Relaxed point defects in CdSnO3 (R3c)

Each is one defect in a periodic cell, named by the atoms that it adds and removes. Nearby atoms may have rearranged, and its site needn't be the most stable one. Unless it was free, the lattice is the bulk crystal's, which may come from another functional.

Sn in place of one O atom (Cd12O35Sn13, charge +6), loosely relaxed in r2SCAN:
60
Lattice="5.5318 -6.3875 -4.6752 -2.7659 7.9844 -4.6752 5.5318 6.3875 4.6752" pbc="T T T"
Sn 2.787 4.74 -6.581
O 3.727 -0.489 -6.076
O 0.916 4.511 -6.082
O 3.915 3.287 -5.893
Cd 5.496 6.337 -5.586
Cd -0.082 6.4 -5.631
Cd 2.82 1.451 -5.471
Sn 5.525 -3.266 -4.702
Sn 5.545 3.132 -4.622
Sn -2.638 7.921 -4.566
Sn 2.693 7.956 -4.57
O 6.991 6.714 -3.867
O -0.66 4.843 -3.802
O 1.711 2.832 -3.741
O 7.305 2.936 -3.657
O 4.921 4.825 -3.671
O 4.479 -1.993 -3.552
O 2.216 0.05 -3.583
O -0.951 7.639 -3.609
O 4.904 -4.821 -3.534
O 4.458 1.823 -3.493
O 1.648 6.554 -3.458
O 4.41 7.642 -3.516
O 7.084 -2.997 -3.444
Cd 8.202 4.897 -3.36
O 7.757 -0.223 -3.219
Cd 2.802 4.714 -3.162
Cd 5.51 -0.054 -3.096
Cd 0.045 9.529 -3.086
Sn 8.169 1.622 -2.483
Cd -0.088 3.172 -2.53
Sn 5.469 6.303 -2.375
Sn 2.784 1.574 -2.309
Sn -0.03 6.325 -2.315
O 6.684 4.952 -1.369
O 3.811 9.79 -1.422
O 3.248 3.246 -1.273
O 1.006 10.818 -1.296
O 6.094 -1.502 -1.178
O 3.886 0.224 -1.241
O 3.731 6.008 -1.238
O 6.178 7.811 -1.24
O 0.55 7.893 -1.155
Cd 2.715 7.939 -1.207
O 6.765 1.294 -1.082
O 0.865 1.51 -1.133
O 9.164 2.947 -1.095
O 0.885 4.782 -1.071
Cd 5.459 3.131 -0.892
Sn 5.484 9.485 -0.429
Sn 8.251 4.771 -0.006
Sn 2.759 4.752 0.062
O 4.91 1.678 1.023
O 4.481 4.433 1.022
Cd 5.578 6.297 1.026
O 4.304 8.09 0.956
Cd 8.15 1.589 1.066
O 7.137 3.507 1.068
Sn 5.484 3.23 2.321
O 6.013 5.031 3.267

Sn in place of one O atom (Cd12O35Sn13, charge -2), loosely relaxed in r2SCAN:
60
Lattice="5.5318 -6.3875 -4.6752 -2.7659 7.9844 -4.6752 5.5318 6.3875 4.6752" pbc="T T T"
Sn 2.816 4.871 -6.783
O 3.839 -0.321 -5.995
O 3.899 3.424 -5.791
Cd 2.784 1.57 -5.629
Cd 5.55 6.341 -5.594
O 1.158 4.639 -5.548
Sn 5.556 3.166 -4.627
Sn 2.737 7.996 -4.624
Sn 4.72 -4.22 -4.248
O 2.182 0.223 -3.862
O 7.672 0.129 -3.695
O 7.295 2.81 -3.693
O -0.872 7.574 -3.681
O 4.463 1.837 -3.556
O 4.921 4.787 -3.551
O 7.08 6.476 -3.641
O 4.423 7.568 -3.578
O 1.657 2.889 -3.486
O 1.729 6.673 -3.487
O -0.558 4.684 -3.418
O 7.453 -2.762 -3.255
Cd 8.304 4.738 -3.264
O 4.136 -1.624 -3.242
Cd 5.572 -0.034 -3.23
Cd 2.766 4.783 -3.246
Cd 5.23 9.536 -3.207
Cd -0.074 9.573 -3.229
Sn 2.834 1.562 -2.374
Sn 8.294 1.563 -2.332
Sn 0.05 6.378 -2.341
Sn 5.514 6.366 -2.319
Sn 2.698 11.176 -2.331
Cd 0.166 3.206 -1.7
O 9.456 0.086 -1.552
O 1.209 0.839 -1.494
O 8.58 3.374 -1.442
O 3.33 3.235 -1.255
O 0.553 8.066 -1.304
O 6.14 8.085 -1.326
O 3.906 9.795 -1.33
Cd 2.789 -1.51 -1.192
O 6.155 -1.46 -1.202
O 3.953 0.335 -1.206
O 6.582 1.281 -1.225
O 1.205 5.118 -1.232
O 6.584 5.103 -1.202
O 3.836 6.09 -1.204
O 1.047 10.814 -1.23
O 3.398 12.534 -1.041
Cd 5.538 3.204 -0.874
Cd 2.718 7.952 -0.908
Sn 5.536 9.597 -0.053
Sn 2.792 4.793 0.05
Sn 8.273 4.834 -0.025
Sn 2.85 14.148 0
O 4.561 4.492 1.03
O 4.923 1.665 1.086
O 7.069 3.591 1.118
O 4.419 8.291 1.063
Cd 5.569 6.402 1.35

Sn in place of one O atom (Cd12O35Sn13, charge +3, atomic moments summing to 0.8 μB), loosely relaxed in r2SCAN:
60
Lattice="5.5318 -6.3875 -4.6752 -2.7659 7.9844 -4.6752 5.5318 6.3875 4.6752" pbc="T T T"
Sn 2.918 4.909 -6.795
O 3.899 3.391 -5.957
O 1.113 4.424 -5.965
O 3.854 -0.339 -5.922
Cd 0.095 6.33 -5.575
Cd 2.769 1.561 -5.548
Cd 5.601 6.464 -5.434
Sn 2.734 -1.542 -4.66
Sn 0.025 3.185 -4.695
Sn 5.556 3.184 -4.652
Sn -2.594 7.835 -4.727
Sn 4.229 -4.256 -4.319
O 2.175 0.118 -3.667
O 4.408 1.823 -3.653
O 1.615 6.601 -3.694
O 7.094 -3 -3.609
O 4.455 -2.115 -3.608
O 7.674 0.048 -3.625
O 7.294 2.895 -3.617
O 4.965 4.818 -3.599
O 7.209 6.674 -3.61
O 4.404 7.49 -3.59
O -0.943 7.651 -3.629
O 1.708 2.922 -3.528
O -0.543 4.766 -3.499
Cd 5.494 -0.064 -3.325
Cd 8.326 4.794 -3.259
Cd 0.018 9.597 -3.196
Cd 2.827 4.836 -3.134
Cd 4.957 9.446 -2.964
Sn 8.225 1.566 -2.392
Sn 2.839 1.582 -2.33
Sn 5.551 6.332 -2.302
Sn 0.043 6.423 -2.313
Sn 2.681 11.212 -2.311
Cd 0.222 3.263 -1.713
O 3.964 0.192 -1.373
O 6.236 -1.379 -1.34
O 1.07 1.255 -1.31
O 6.744 5.003 -1.341
O 6.109 8.031 -1.281
O 0.624 8.093 -1.308
O 0.98 10.911 -1.259
O 9.448 0.403 -1.175
O 6.601 1.325 -1.208
O 3.366 3.222 -1.225
O 8.975 3.182 -1.211
O 1.186 5.127 -1.241
O 3.855 6.035 -1.198
O 3.808 9.89 -1.139
Cd 5.538 3.209 -0.855
Cd 2.767 7.919 -0.866
Sn 5.506 0.016 -0.009
Sn 2.746 4.747 0.057
O 4.973 1.644 1.103
O 7.091 3.52 1.058
O 4.444 4.527 1.145
O 4.437 8.278 1.142
Cd 5.544 6.402 1.379
O 6.223 4.807 3.361

Sn in place of one O atom (Cd12O35Sn13, charge +5, atomic moments summing to 0.7 μB), loosely relaxed in r2SCAN:
60
Lattice="5.5318 -6.3875 -4.6752 -2.7659 7.9844 -4.6752 5.5318 6.3875 4.6752" pbc="T T T"
Sn 2.789 4.737 -6.577
O 3.724 -0.475 -6.067
O 0.915 4.515 -6.068
O 3.932 3.297 -5.879
Cd -0.091 6.403 -5.62
Cd 5.536 6.388 -5.611
Cd 2.826 1.462 -5.48
Sn 5.523 -3.242 -4.697
Sn 5.569 3.129 -4.604
Sn -2.709 7.931 -4.626
Sn 2.695 7.961 -4.571
O -0.668 4.846 -3.798
O 7.004 6.67 -3.832
O 1.72 2.839 -3.749
O 4.923 4.815 -3.662
O 2.205 0.054 -3.582
O 7.316 2.866 -3.599
O -1.015 7.643 -3.629
O 4.919 -4.791 -3.514
O 7.093 -2.993 -3.451
O 4.484 -1.974 -3.532
O 4.451 1.82 -3.503
O 1.633 6.563 -3.467
O 4.403 7.644 -3.502
O 7.729 -0.232 -3.275
Cd 8.198 4.856 -3.346
Cd 2.8 4.725 -3.174
Cd 5.517 -0.041 -3.09
Cd 0.018 9.518 -3.087
Cd -0.083 3.174 -2.533
Sn 8.238 1.545 -2.41
Sn 5.477 6.3 -2.376
Sn 2.784 1.578 -2.311
Sn -0.054 6.34 -2.334
O 6.682 4.952 -1.356
O 3.808 9.782 -1.428
O 3.261 3.254 -1.289
O 6.199 7.822 -1.269
O 1.013 10.819 -1.278
O 6.11 -1.513 -1.159
O 3.88 0.221 -1.243
O 3.734 6.007 -1.248
O 0.545 7.902 -1.171
Cd 2.711 7.933 -1.179
O 6.713 1.284 -1.086
O 0.89 1.539 -1.139
O 9.169 3.011 -1.078
O 0.884 4.796 -1.089
Cd 5.467 3.131 -0.899
Sn 5.482 9.473 -0.436
Sn 2.76 4.747 0.044
Sn 8.251 4.775 0.002
O 4.329 8.109 0.91
Cd 8.167 1.577 1.04
O 4.883 1.67 1.032
O 4.48 4.425 1.015
O 7.138 3.49 1.062
Cd 5.563 6.298 1.074
Sn 5.483 3.215 2.313
O 6.029 4.998 3.254

Sn in place of one O atom (Cd12O35Sn13, charge -1, atomic moments summing to 0.8 μB), loosely relaxed in r2SCAN:
60
Lattice="5.5318 -6.3875 -4.6752 -2.7659 7.9844 -4.6752 5.5318 6.3875 4.6752" pbc="T T T"
Sn 2.861 4.889 -6.823
O 3.817 -0.32 -5.984
O 3.938 3.413 -5.859
Cd 2.778 1.587 -5.606
O 1.188 4.602 -5.588
Cd 5.541 6.343 -5.56
Sn 2.738 -1.544 -4.677
Sn 0.019 3.214 -4.72
Sn 5.571 3.166 -4.632
Sn 2.718 7.987 -4.639
Sn 4.54 -4.289 -4.163
O 2.148 0.195 -3.806
O 7.097 6.518 -3.66
O -0.929 7.601 -3.651
O 4.451 1.829 -3.592
O 7.283 2.859 -3.593
O 4.926 4.791 -3.581
O 4.366 7.508 -3.555
O 1.686 2.9 -3.526
O 1.666 6.652 -3.539
O -0.565 4.694 -3.42
O 7.441 -2.778 -3.287
O 4.171 -1.646 -3.27
Cd 5.573 -0.027 -3.259
Cd 2.771 4.804 -3.258
Cd 8.317 4.763 -3.236
Cd -0.051 9.568 -3.222
Cd 5.092 9.484 -3.148
Sn 2.837 1.582 -2.384
Sn 8.284 1.546 -2.343
Sn 5.536 6.339 -2.325
Sn 0.029 6.383 -2.332
Cd 0.184 3.166 -1.676
O 9.455 0.074 -1.572
O 1.142 1.071 -1.458
O 3.334 3.254 -1.279
O 8.838 3.26 -1.287
O 6.687 5.015 -1.318
O 6.124 8.033 -1.283
O 0.593 8.053 -1.284
O 3.883 9.836 -1.275
Cd 2.844 -1.547 -1.153
O 6.157 -1.437 -1.237
O 3.919 0.34 -1.208
O 6.591 1.285 -1.214
O 1.154 5.08 -1.211
O 3.852 6.07 -1.21
O 1.073 10.832 -1.211
O 3.445 12.64 -1.151
Cd 5.52 3.195 -0.871
Cd 2.753 7.953 -0.905
Sn 2.85 14.181 -0.053
Sn 2.787 4.792 0.036
O 2.142 6.531 0.946
O 4.556 4.493 1.005
O 4.941 1.651 1.105
O 7.048 3.581 1.074
O 4.422 8.312 1.087
Cd 5.545 6.413 1.344
Sn 5.46 3.222 2.339

Sn in place of one Cd atom (Cd11O36Sn13, charge +2), loosely relaxed in r2SCAN:
60
Lattice="5.5318 -6.3875 -4.6752 -2.7659 7.9844 -4.6752 5.5318 6.3875 4.6752" pbc="T T T"
Sn 2.737 4.777 -7.014
O 1.011 4.464 -5.96
O 3.705 -0.095 -5.927
O 3.759 3.258 -5.931
Cd 5.54 6.399 -5.561
Cd -0.004 6.377 -5.515
Sn 2.757 1.601 -5.227
Sn -0.024 3.224 -4.658
Sn 5.555 3.192 -4.67
Sn 8.287 7.98 -4.659
Sn 2.793 7.966 -4.648
O 2.177 0.164 -3.719
O 4.296 1.805 -3.719
O 1.809 2.826 -3.715
O 7.153 6.609 -3.655
O -1.018 7.676 -3.655
O 4.918 -4.71 -3.649
O 7.149 -2.963 -3.599
O 4.482 -1.887 -3.637
O 7.711 0.076 -3.625
O 7.261 2.857 -3.627
O 4.928 4.821 -3.64
O -0.604 4.859 -3.57
O 1.624 6.64 -3.621
O 4.531 7.667 -3.591
Cd 5.556 -0.011 -3.163
Cd 2.77 4.814 -3.165
Cd 8.28 4.774 -3.233
Cd 0.023 9.575 -3.223
Cd 5.521 9.597 -3.232
Sn 8.307 1.606 -2.327
Sn -0.002 6.419 -2.331
Sn 5.555 6.362 -2.345
Sn 2.759 11.169 -2.321
Sn 2.767 1.593 -2.204
O 6.125 -1.582 -1.265
O 3.932 0.226 -1.303
O 9.44 0.268 -1.287
O 1.003 1.282 -1.305
O 6.559 1.269 -1.296
O 3.361 3.282 -1.295
O 8.901 3.316 -1.334
O 6.688 5.036 -1.292
O 1.126 5.057 -1.281
O 3.836 6.072 -1.275
O 6.35 8.017 -1.254
O 0.588 8.064 -1.291
O 3.928 9.804 -1.304
O 0.983 10.842 -1.323
Cd 2.764 7.961 -0.872
Cd -0.008 3.202 -0.845
Cd 5.543 3.194 -0.827
Sn 2.76 4.799 0.031
Sn 8.284 4.771 0.004
O 4.959 1.655 1.042
O 4.417 8.239 1.036
O 7.153 3.466 1.062
O 4.495 4.457 1.054
Cd 5.505 6.369 1.49
O 6.126 4.861 3.37

One Cd vacancy (Cd25O78Sn26, charge -2), relaxed in r2SCAN:
129
Lattice="11.0635 -3.1938 4.6752 8.2976 1.5969 -9.3505 2.7659 7.9844 9.3505" pbc="T T T"
Sn 8.298 1.598 -9.311
O 10.067 1.27 -8.353
O 14.862 -0.311 -5.969
O 9.503 3.5 -5.992
O 11.664 1.648 -5.946
Sn 11.002 3.166 -4.678
O 13.236 0.053 -3.623
O 15.465 1.834 -3.633
O 12.791 2.867 -3.643
O 10.471 4.866 -3.627
O 10.023 1.902 -3.45
O 7.701 -0.054 -3.446
O 7.174 2.937 -3.447
Cd 11.058 -0.003 -3.207
Cd 16.607 -0.023 -3.162
Cd 8.304 4.787 -3.202
Sn 8.299 1.594 -2.387
Sn 13.829 1.599 -2.341
Sn 11.06 6.391 -2.332
O 17.122 -1.501 -1.319
O 3.913 0.248 -1.295
O 9.446 0.272 -1.258
O 14.966 0.293 -1.261
O 6.583 1.264 -1.253
O 12.125 1.276 -1.259
O 17.642 1.295 -1.277
O 8.866 3.248 -1.252
O 14.427 3.271 -1.314
O 12.196 5.03 -1.304
O 9.322 6.07 -1.297
Cd 13.865 -1.582 -0.874
Cd 5.568 3.187 -0.911
Cd 11.041 3.174 -0.916
Cd 16.596 3.184 -0.875
Sn 5.524 0.003 0.017
Sn 11.068 -0.008 0.006
Sn 16.66 -0.04 -0.006
Sn 8.306 4.797 0.018
Sn 13.823 4.79 -0.013
O 9.925 -1.354 1.044
O 15.447 -1.349 1.046
O 16.019 1.656 1.033
O 12.696 3.437 1.032
O 18.231 3.45 1.047
O 4.513 4.483 1.039
O 10.049 4.488 1.049
O 15.567 4.475 1.027
O 13.251 6.448 1.028
O 9.897 8.212 0.998
O 7.264 -0.321 1.053
O 12.795 -0.323 1.058
O 4.921 1.665 1.051
O 10.477 1.657 1.05
O 7.16 3.451 1.059
O 7.726 6.453 1.076
Cd 8.301 1.593 1.436
Cd 13.849 1.587 1.432
Cd 2.744 1.601 1.516
Cd 11.08 6.406 1.515
Cd 16.579 6.4 1.459
Sn 8.301 -1.6 2.338
Sn 13.835 -1.599 2.348
Sn 5.534 3.192 2.339
Sn 11.072 3.191 2.332
Sn 16.597 3.194 2.33
Sn 8.331 8.018 2.373
Sn 13.783 7.997 2.372
O 12.098 -1.923 3.384
O 8.901 0.066 3.367
O 14.448 0.069 3.37
O 6.686 1.842 3.375
O 12.217 1.841 3.367
O 17.724 1.889 3.428
O 3.837 2.875 3.421
O 9.332 2.867 3.375
O 14.853 2.896 3.367
O 11.639 4.822 3.415
O 6.135 4.851 3.388
O 17.191 4.858 3.368
O 9.424 6.64 3.408
O 14.982 6.64 3.374
O 12.102 7.589 3.359
O 6.553 7.661 3.372
Cd 5.53 0.005 3.808
Cd 11.072 -0.001 3.817
Cd 8.312 4.785 3.801
Cd 13.81 4.812 3.801
Cd 19.361 4.79 3.822
Sn 8.309 1.584 4.676
Sn 13.845 1.601 4.664
Sn 5.531 6.389 4.674
Sn 16.595 6.386 4.671
Sn 11.071 6.451 4.673
O 10.465 -1.492 5.669
O 12.695 0.268 5.702
O 10.037 1.277 5.731
O 7.701 3.251 5.71
O 13.243 3.255 5.718
O 4.392 5.049 5.724
O 9.924 5.049 5.712
O 15.458 5.034 5.717
O 7.264 6.077 5.721
O 12.811 6.066 5.726
O 18.324 6.058 5.704
Cd 5.519 3.184 6.11
Cd 11.065 3.197 6.122
Cd 16.618 3.197 6.14
Cd 8.3 7.991 6.148
Sn 11.083 -0.034 7.039
Sn 8.299 4.79 7.004
Sn 13.834 4.786 7.019
O 11.653 1.683 8.042
O 6.555 4.472 8.037
O 9.431 3.444 8.054
O 14.96 3.429 8.059
O 12.089 4.492 8.056
O 8.863 6.422 8.099
O 14.446 6.443 8.063
O 3.355 6.454 8.058
Cd 11.049 6.418 8.432
Cd 13.819 1.567 8.476
Cd 5.533 6.386 8.495
Sn 11.062 3.204 9.346
O 12.796 2.884 10.394
O 10.46 4.858 10.391
O 16.001 4.851 10.398
O 7.144 6.655 10.424
Cd 13.832 4.789 10.838
O 12.211 5.044 12.732
